Relaxed structures: F-43m GaP(111)B on P-3m1 CaZn2P2(0001)

4 cells of GaP(111)B on 4 of CaZn2P2(0001), with [01-1] along [11-20]; the film is strained by +4.2% and +4.2% in the plane and −1.6% along its normal. The learned potential PET-MAD placed the film on the substrate, for up to three pairs of terminations. DFT then relaxed up to 6 Å on each side of the interface, with the rest of the substrate held and the rest of the film rigid, and the same atoms of each slab alone.

The interface (16 Ca, 32 Ga, 64 P and 32 Zn atoms), relaxed in r2SCAN+rVV10:
144
Lattice="8.0074 0 0 -4.0037 6.9347 0 0 0 64" pbc="T T F"
Zn 2 1.157 7.293
Zn 6.004 1.157 7.293
Zn -0.002 4.624 7.293
Zn 4.002 4.624 7.293
P -0.003 2.312 7.65
P 4.001 2.312 7.65
P -2.005 5.779 7.65
P 1.999 5.779 7.65
Ca 4.003 0 9.562
Ca 8.007 0 9.562
Ca 2.001 3.467 9.562
Ca 6.005 3.467 9.562
P 2.002 1.155 11.332
P 6.005 1.155 11.332
P 0 4.622 11.332
P 4.003 4.622 11.332
Zn 0 2.312 12.029
Zn 4.004 2.312 12.029
Zn -2.002 5.779 12.029
Zn 2.002 5.779 12.029
Zn 2.002 1.156 13.837
Zn 6.006 1.156 13.837
Zn 0 4.623 13.837
Zn 4.004 4.623 13.837
P 0 2.312 14.541
P 4.004 2.312 14.541
P -2.002 5.779 14.541
P 2.002 5.779 14.541
Ca 0 0 16.328
Ca 4.004 0 16.328
Ca -2.002 3.467 16.328
Ca 2.002 3.467 16.328
P 2.002 1.156 18.114
P 6.006 1.156 18.114
P 0 4.623 18.114
P 4.004 4.623 18.114
Zn 0 2.312 18.819
Zn 4.004 2.312 18.819
Zn -2.002 5.779 18.819
Zn 2.002 5.779 18.819
Zn 2.002 1.156 20.627
Zn 6.006 1.156 20.627
Zn 0 4.623 20.627
Zn 4.004 4.623 20.627
P 0 2.312 21.332
P 4.004 2.312 21.332
P -2.002 5.779 21.332
P 2.002 5.779 21.332
Ca 0 0 23.118
Ca 4.004 0 23.118
Ca -2.002 3.467 23.118
Ca 2.002 3.467 23.118
P 2.002 1.156 24.905
P 6.006 1.156 24.905
P 0 4.623 24.905
P 4.004 4.623 24.905
Zn 0 2.312 25.609
Zn 4.004 2.312 25.609
Zn -2.002 5.779 25.609
Zn 2.002 5.779 25.609
Zn 2.002 1.156 27.417
Zn 6.006 1.156 27.417
Zn 0 4.623 27.417
Zn 4.004 4.623 27.417
P 0.001 2.307 28.11
P 4.012 2.307 28.111
P -1.998 5.777 28.09
P 2.007 5.78 28.11
Ca -1.998 3.526 29.918
Ca 2.005 3.466 29.912
Ca -3.951 6.904 29.922
Ca -0.048 6.902 29.918
P 5.998 1.161 31.55
P 2.001 1.131 31.715
P -0.026 4.639 31.708
P 4.026 4.637 31.715
Zn 0.156 2.403 32.398
Zn 3.866 2.392 32.39
Zn 2.002 5.599 32.398
Zn -1.997 5.777 32.51
Ga 6.019 1.15 33.79
P -0.089 2.265 34.926
P 4.085 2.266 34.919
P -2.007 5.784 34.895
P 1.999 5.882 34.926
Ga 1.995 3.473 35.56
Ga -2.011 3.561 35.765
Ga -3.934 6.896 35.766
Ga -0.084 6.898 35.766
P 1.998 3.472 37.986
P 3.994 0.004 38.11
P 8.004 0.004 38.111
P 5.999 3.477 38.11
Ga 1.995 1.167 38.801
Ga 5.998 1.162 38.806
Ga -0.002 4.626 38.8
Ga 3.992 4.626 38.801
P 1.983 1.168 41.166
P 5.987 1.168 41.166
P -0.019 4.636 41.166
P 3.985 4.636 41.166
Ga -0.018 2.323 41.898
Ga 3.986 2.323 41.898
Ga -2.02 5.791 41.898
Ga 1.984 5.791 41.898
P -0.019 2.324 44.254
P 3.985 2.324 44.254
P -2.02 5.791 44.254
P 1.983 5.791 44.254
Ga 3.986 0.012 44.985
Ga 7.99 0.012 44.985
Ga 1.984 3.479 44.985
Ga 5.988 3.479 44.985
P 3.985 0.013 47.341
P 7.989 0.013 47.341
P 1.983 3.48 47.341
P 5.987 3.48 47.341
Ga 1.984 1.167 48.073
Ga 5.988 1.167 48.073
Ga -0.018 4.635 48.073
Ga 3.986 4.635 48.073
P 1.983 1.168 50.428
P 5.987 1.168 50.428
P -0.019 4.636 50.428
P 3.985 4.636 50.428
Ga -0.018 2.323 51.16
Ga 3.986 2.323 51.16
Ga -2.02 5.791 51.16
Ga 1.984 5.791 51.16
P -0.017 2.325 53.503
P 3.985 2.33 53.514
P -2.024 5.792 53.514
P 1.988 5.789 53.514
Ga 3.986 0.015 54.203
Ga 7.989 0.01 54.274
Ga 1.987 3.483 54.276
Ga 5.985 3.483 54.273
P 3.988 0.012 56.613
P 2.129 3.562 56.675
P 5.841 3.562 56.671
P 3.984 6.777 56.671
Ga 1.835 1.25 56.755
Ga 6.138 1.253 56.761
Ga -0.018 4.465 56.757

The strained slab of F-43m GaP(111)B alone (32 Ga and 32 P atoms), relaxed in r2SCAN+rVV10:
64
Lattice="8.0074 0 0 -4.0037 6.9347 0 0 0 36" pbc="T T F"
Ga 0.018 4.617 6.551
P 4.006 2.314 7.46
P 0.004 2.455 7.666
P -1.855 5.698 7.661
P 1.883 5.71 7.666
Ga -3.991 6.932 8.054
Ga 4.012 0.162 8.469
Ga 2.143 3.39 8.473
Ga 5.873 3.385 8.469
P -3.995 6.932 10.558
P 4.008 0.005 10.803
P -2.001 3.465 10.803
P 2.01 3.466 10.809
Ga 1.991 1.147 11.459
Ga 6.024 1.148 11.46
Ga 0.003 4.624 11.475
Ga 4.008 4.64 11.46
P 2.002 1.158 13.83
P 6.006 1.158 13.83
P 0 4.625 13.83
P 4.004 4.625 13.83
Ga 0.001 2.313 14.562
Ga 4.005 2.313 14.562
Ga -2.001 5.78 14.562
Ga 2.003 5.78 14.562
P 0 2.313 16.917
P 4.004 2.313 16.917
P -2.002 5.781 16.917
P 2.002 5.781 16.917
Ga 0.001 0.001 17.649
Ga 4.005 0.001 17.649
Ga -2.001 3.469 17.649
Ga 2.003 3.469 17.649
P 0 0.002 20.005
P 4.004 0.002 20.005
P -2.002 3.469 20.005
P 2.002 3.469 20.005
Ga 2.003 1.157 20.736
Ga 6.007 1.157 20.736
Ga 0.001 4.624 20.736
Ga 4.005 4.624 20.736
P 2.002 1.158 23.092
P 6.006 1.158 23.092
P 0 4.625 23.092
P 4.004 4.625 23.092
Ga 0.001 2.313 23.824
Ga 4.005 2.313 23.824
Ga -2.001 5.78 23.824
Ga 2.003 5.78 23.824
P 0.001 2.315 26.167
P 4.003 2.32 26.178
P -2.005 5.781 26.178
P 2.007 5.778 26.178
Ga 0 0 26.938
Ga 4.005 0.004 26.867
Ga -2.004 3.472 26.937
Ga 2.006 3.472 26.94
P 4.007 0.002 29.277
P 2.147 3.551 29.338
P 5.86 3.551 29.335
P 4.003 6.767 29.335
Ga 1.854 1.24 29.419
Ga 6.157 1.243 29.425
Ga 0 4.454 29.421

The interface (16 Ca, 32 Ga, 64 P and 32 Zn atoms), relaxed in r2SCAN+rVV10:
144
Lattice="8.0074 0 0 -4.0037 6.9347 0 0 0 64.8" pbc="T T F"
Zn 2 1.157 6.562
Zn 6.004 1.157 6.562
Zn -0.002 4.624 6.562
Zn 4.002 4.624 6.562
P -0.003 2.312 6.919
P 4.001 2.312 6.919
P -2.005 5.779 6.919
P 1.999 5.779 6.919
Ca 4.003 0 8.831
Ca 8.007 0 8.831
Ca 2.001 3.467 8.831
Ca 6.005 3.467 8.831
P 2.002 1.155 10.602
P 6.005 1.155 10.602
P 0 4.622 10.602
P 4.003 4.622 10.602
Zn 0 2.312 11.298
Zn 4.004 2.312 11.298
Zn -2.002 5.779 11.298
Zn 2.002 5.779 11.298
Zn 2.002 1.156 13.106
Zn 6.006 1.156 13.106
Zn 0 4.623 13.106
Zn 4.004 4.623 13.106
P 0 2.312 13.81
P 4.004 2.312 13.81
P -2.002 5.779 13.81
P 2.002 5.779 13.81
Ca 0 0 15.597
Ca 4.004 0 15.597
Ca -2.002 3.467 15.597
Ca 2.002 3.467 15.597
P 2.002 1.156 17.384
P 6.006 1.156 17.384
P 0 4.623 17.384
P 4.004 4.623 17.384
Zn 0 2.312 18.088
Zn 4.004 2.312 18.088
Zn -2.002 5.779 18.088
Zn 2.002 5.779 18.088
Zn 2.002 1.156 19.896
Zn 6.006 1.156 19.896
Zn 0 4.623 19.896
Zn 4.004 4.623 19.896
P 0 2.312 20.601
P 4.004 2.312 20.601
P -2.002 5.779 20.601
P 2.002 5.779 20.601
Ca 0 0 22.387
Ca 4.004 0 22.387
Ca -2.002 3.467 22.387
Ca 2.002 3.467 22.387
P 2.002 1.156 24.174
P 6.006 1.156 24.174
P 0 4.623 24.174
P 4.004 4.623 24.174
Zn 0 2.312 24.878
Zn 4.004 2.312 24.878
Zn -2.002 5.779 24.878
Zn 2.002 5.779 24.878
Zn 2.002 1.156 26.686
Zn 6.006 1.156 26.686
Zn 0 4.623 26.686
Zn 4.004 4.623 26.686
P 0.012 2.309 27.364
P 4.01 2.308 27.363
P -1.992 5.773 27.362
P 2.011 5.77 27.364
Ca 4.025 0.005 29.203
Ca 7.999 0.005 29.204
Ca 6.012 3.446 29.203
Ca 2.011 3.462 29.245
P 6.005 1.156 30.939
P 2.003 1.146 30.99
P -0.002 4.624 31
P 4.012 4.627 30.989
Zn -1.983 5.768 31.429
Zn -0.001 2.281 31.654
Zn 4.043 2.289 31.652
Zn 2.028 5.796 31.654
P 0.033 2.33 34.055
P 3.96 2.338 34.051
P 2.003 5.742 34.055
Ga 1.996 3.472 34.915
Ga 4.373 0.22 34.951
Ga 7.613 0.229 34.962
Ga 6 3.039 34.951
P -2.005 3.478 37.26
P 1.997 3.471 37.272
P -3.995 6.931 37.26
P -0.01 6.934 37.26
Ga 2.001 1.175 37.987
Ga 6.005 1.157 37.997
Ga 0.008 4.62 37.987
Ga 3.988 4.617 37.987
P 1.991 1.163 40.357
P 5.994 1.163 40.357
P -0.011 4.631 40.357
P 3.993 4.631 40.357
Ga -0.01 2.318 41.088
Ga 3.994 2.318 41.088
Ga -2.012 5.786 41.088
Ga 1.992 5.786 41.088
P -0.011 2.319 43.444
P 3.993 2.319 43.444
P -2.013 5.787 43.444
P 1.991 5.787 43.444
Ga 3.994 0.007 44.176
Ga 7.997 0.007 44.176
Ga 1.992 3.474 44.176
Ga 5.995 3.474 44.176
P 3.993 0.008 46.531
P 7.996 0.008 46.531
P 1.991 3.475 46.531
P 5.995 3.475 46.531
Ga 1.992 1.163 47.263
Ga 5.995 1.163 47.263
Ga -0.01 4.63 47.263
Ga 3.993 4.63 47.263
P 1.991 1.163 49.619
P 5.994 1.163 49.619
P -0.011 4.631 49.619
P 3.993 4.631 49.619
Ga -0.01 2.318 50.35
Ga 3.994 2.318 50.35
Ga -2.012 5.786 50.35
Ga 1.992 5.786 50.35
P -0.013 2.377 52.701
P -1.961 5.757 52.701
P 1.938 5.756 52.701
P 3.992 2.319 52.776
Ga 7.997 0.007 53.042
Ga 3.992 0.032 53.561
Ga 2.009 3.463 53.561
Ga 5.974 3.464 53.562
P 7.998 0.003 55.267
P 3.994 0.045 56.03
P 2.02 3.452 56.03
P 5.96 3.453 56.031
Ga -0.014 4.63 56.187
Ga 1.657 0.968 56.626
Ga 6.335 0.967 56.626
Ga 3.992 5.014 56.633
P 8 0.006 58.305

The strained slab of F-43m GaP(111)B alone (32 Ga and 32 P atoms), relaxed in r2SCAN+rVV10:
64
Lattice="8.0074 0 0 -4.0037 6.9347 0 0 0 38.4" pbc="T T F"
P 0.046 2.331 7.082
P 3.967 2.336 7.078
P 2.011 5.734 7.082
Ga 4.481 0.272 8.019
Ga 7.54 0.273 8.021
Ga 6.011 2.923 8.019
Ga 2.007 3.468 8.025
P -2.001 3.506 10.308
P -3.967 6.917 10.31
P -0.03 6.919 10.308
P 2.003 3.47 10.369
Ga 2.004 1.177 11.049
Ga 6.009 1.157 11.042
Ga 0.016 4.617 11.048
Ga 3.989 4.615 11.049
P 1.998 1.16 13.412
P 6.002 1.16 13.412
P -0.004 4.627 13.412
P 4 4.627 13.412
Ga -0.003 2.315 14.143
Ga 4.001 2.315 14.143
Ga -2.005 5.782 14.143
Ga 1.999 5.782 14.143
P -0.004 2.316 16.499
P 4 2.316 16.499
P -2.006 5.783 16.499
P 1.998 5.783 16.499
Ga 4.001 0.003 17.23
Ga 8.004 0.003 17.23
Ga 1.999 3.471 17.23
Ga 6.003 3.471 17.23
P 4 0.004 19.586
P 8.004 0.004 19.586
P 1.998 3.471 19.586
P 6.002 3.471 19.586
Ga 1.999 1.159 20.318
Ga 6.003 1.159 20.318
Ga -0.003 4.626 20.318
Ga 4.001 4.626 20.318
P 1.998 1.16 22.674
P 6.002 1.16 22.674
P -0.004 4.627 22.674
P 4 4.627 22.674
Ga -0.003 2.315 23.405
Ga 4.001 2.315 23.405
Ga -2.005 5.782 23.405
Ga 1.999 5.782 23.405
P 3.999 2.315 25.831
P -0.006 2.373 25.756
P -1.954 5.753 25.756
P 1.946 5.752 25.756
Ga 8.004 0.003 26.097
Ga 3.999 0.028 26.616
Ga 2.016 3.46 26.616
Ga 5.981 3.461 26.617
P 4.001 6.934 28.322
P 4.001 0.041 29.085
P 2.027 3.448 29.085
P 5.968 3.449 29.086
Ga -0.007 4.626 29.241
Ga 1.665 0.964 29.68
Ga 6.342 0.963 29.681
Ga 3.999 5.01 29.688
P 0 0.003 31.359
